Relaxed surfaces of Ac2PSb (P63/mmc)

Miller indices refer to the conventional cell with roughly a = 4.6 Å, c = 15.5 Å. A slab's termination, or an adsorbate's site, needn't be the most stable one. Unless it was free, the lattice is the bulk crystal's, which may come from another functional.

A (10-10) slab (12 Ac, 6 P and 6 Sb atoms), relaxed in r2SCAN+rVV10 with the first 8 atoms held:
24
Lattice="4.5828 0 0 0 15.4849 0 0 0 29.0294" pbc="T T F"
Sb 2.291 3.871 13.192
Ac 2.291 9.504 13.192
Ac 2.291 13.723 13.192
P 0 0 14.515
P 0 7.742 14.515
Ac 2.291 1.762 15.838
Ac 2.291 5.981 15.838
Sb 2.291 11.614 15.838
Sb 2.291 11.614 8.161
Ac 0 9.547 9.321
Ac 0 13.68 9.321
P 2.291 7.76 10.709
P 2.291 15.468 10.709
Sb 0 11.614 11.949
Ac 0 1.638 11.957
Ac 0 6.105 11.957
Sb 0 3.871 17.08
Ac 0 9.38 17.072
Ac 0 13.847 17.072
P 2.291 0.017 18.32
P 2.291 7.725 18.32
Ac 0 1.805 19.708
Ac 0 5.938 19.708
Sb 2.291 3.871 20.869

A (10-12) slab (12 Ac, 6 P and 6 Sb atoms), relaxed in r2SCAN+rVV10:
24
Lattice="4.5828 0 0 0 17.4009 0 0 0 26.8253" pbc="T T F"
Ac 0 10.809 8.267
Sb 0 7.845 9.23
Ac 2.291 5.363 9.718
P 2.291 11.708 9.833
P 0 3.316 10.071
Ac 2.291 1.109 10.327
Sb 0 16.111 10.369
Ac 2.291 9.112 11.572
Ac 0 13.075 11.675
Sb 2.291 6.108 12.924
Ac 0 3.604 13.158
P 2.291 1.459 13.413
P 0 10.159 13.413
Ac 0 16.714 13.668
Sb 2.291 14.21 13.901
Ac 0 7.243 15.151
Ac 2.291 11.206 15.253
Ac 2.291 1.809 16.499
Sb 0 4.207 16.457
P 0 17.002 16.755
P 2.291 8.61 16.992
Ac 2.291 14.955 17.107
Sb 0 12.473 17.596
Ac 0 9.51 18.559

A (10-11) slab (12 Ac, 6 P and 6 Sb atoms), relaxed in r2SCAN+rVV10 with the first 9 atoms held:
24
Lattice="4.5828 0 0 2.2914 15.9855 0 0 0 28.7322" pbc="T T F"
Ac 2.291 3.494 12.385
Sb 4.583 1.122 13.143
P 4.583 13.029 13.463
Sb 2.291 8.951 13.784
Ac 4.583 6.579 14.542
Ac 2.291 14.407 15.182
P 2.291 4.544 15.386
Ac 4.583 10.666 15.589
Ac 4.583 2.509 16.23
Ac 4.583 12.607 8.318
P 2.291 13.879 9.678
Sb 4.583 9.867 9.827
Ac 2.291 7.519 10.825
Ac 4.583 15.231 11.506
P 4.583 5.511 11.581
Ac 2.291 11.56 11.846
Sb 2.291 0.145 16.887
P 2.291 12.152 17.094
Sb 4.583 7.899 17.577
Ac 2.291 5.588 18.32
Ac 4.583 13.396 18.879
P 4.583 3.542 19.062
Ac 2.291 1.52 19.923
Sb 2.291 15.173 20.496

A (11-28) slab (28 Ac, 14 P and 14 Sb atoms), relaxed in r2SCAN+rVV10:
56
Lattice="7.9377 0 0 0 23.9962 0 0 0 24.938" pbc="T T F"
Sb 2.391 7.634 7.999
Sb 5.547 19.632 7.999
Ac 1.123 4.438 8.092
Ac 6.815 16.436 8.092
P 7.881 1.586 8.261
Ac 1.326 10.724 8.317
P 0.057 13.584 8.261
Ac 6.611 22.722 8.317
Ac 5.38 2.56 9.51
Sb 6.532 5.756 9.472
Ac 2.558 14.558 9.51
Sb 1.406 17.754 9.472
Ac 5.073 8.747 9.646
P 3.809 11.655 9.636
Ac 2.865 20.745 9.646
P 4.129 23.653 9.636
Ac 1.444 0.857 10.773
Ac 6.494 12.855 10.773
Sb 2.656 4.022 10.937
P 7.825 9.992 10.91
Sb 5.282 16.02 10.937
P 0.113 21.99 10.91
Ac 1.268 7.134 11.108
Ac 6.669 19.132 11.108
Ac 2.58 11.128 12.377
Ac 5.358 23.126 12.377
Sb 6.713 2.243 12.469
P 3.969 8.242 12.469
Sb 1.225 14.241 12.469
P 3.969 20.24 12.469
Ac 5.358 5.356 12.561
Ac 2.58 17.355 12.561
Ac 6.669 9.35 13.83
Ac 1.268 21.348 13.83
Sb 2.656 0.465 14.001
P 0.113 6.493 14.028
Sb 5.282 12.463 14.001
P 7.825 18.491 14.028
Ac 1.444 3.629 14.165
Ac 6.494 15.628 14.165
P 4.129 4.83 15.302
Ac 2.865 7.738 15.292
P 3.809 16.828 15.302
Ac 5.073 19.736 15.292
Ac 5.38 1.926 15.428
Ac 2.558 13.924 15.428
Sb 1.406 10.728 15.466
Sb 6.532 22.726 15.466
Ac 6.611 5.761 16.621
Ac 1.326 17.759 16.621
P 7.881 2.901 16.677
P 0.057 14.899 16.677
Ac 1.123 0.048 16.845
Ac 6.815 12.046 16.845
Sb 5.547 8.85 16.939
Sb 2.391 20.848 16.939
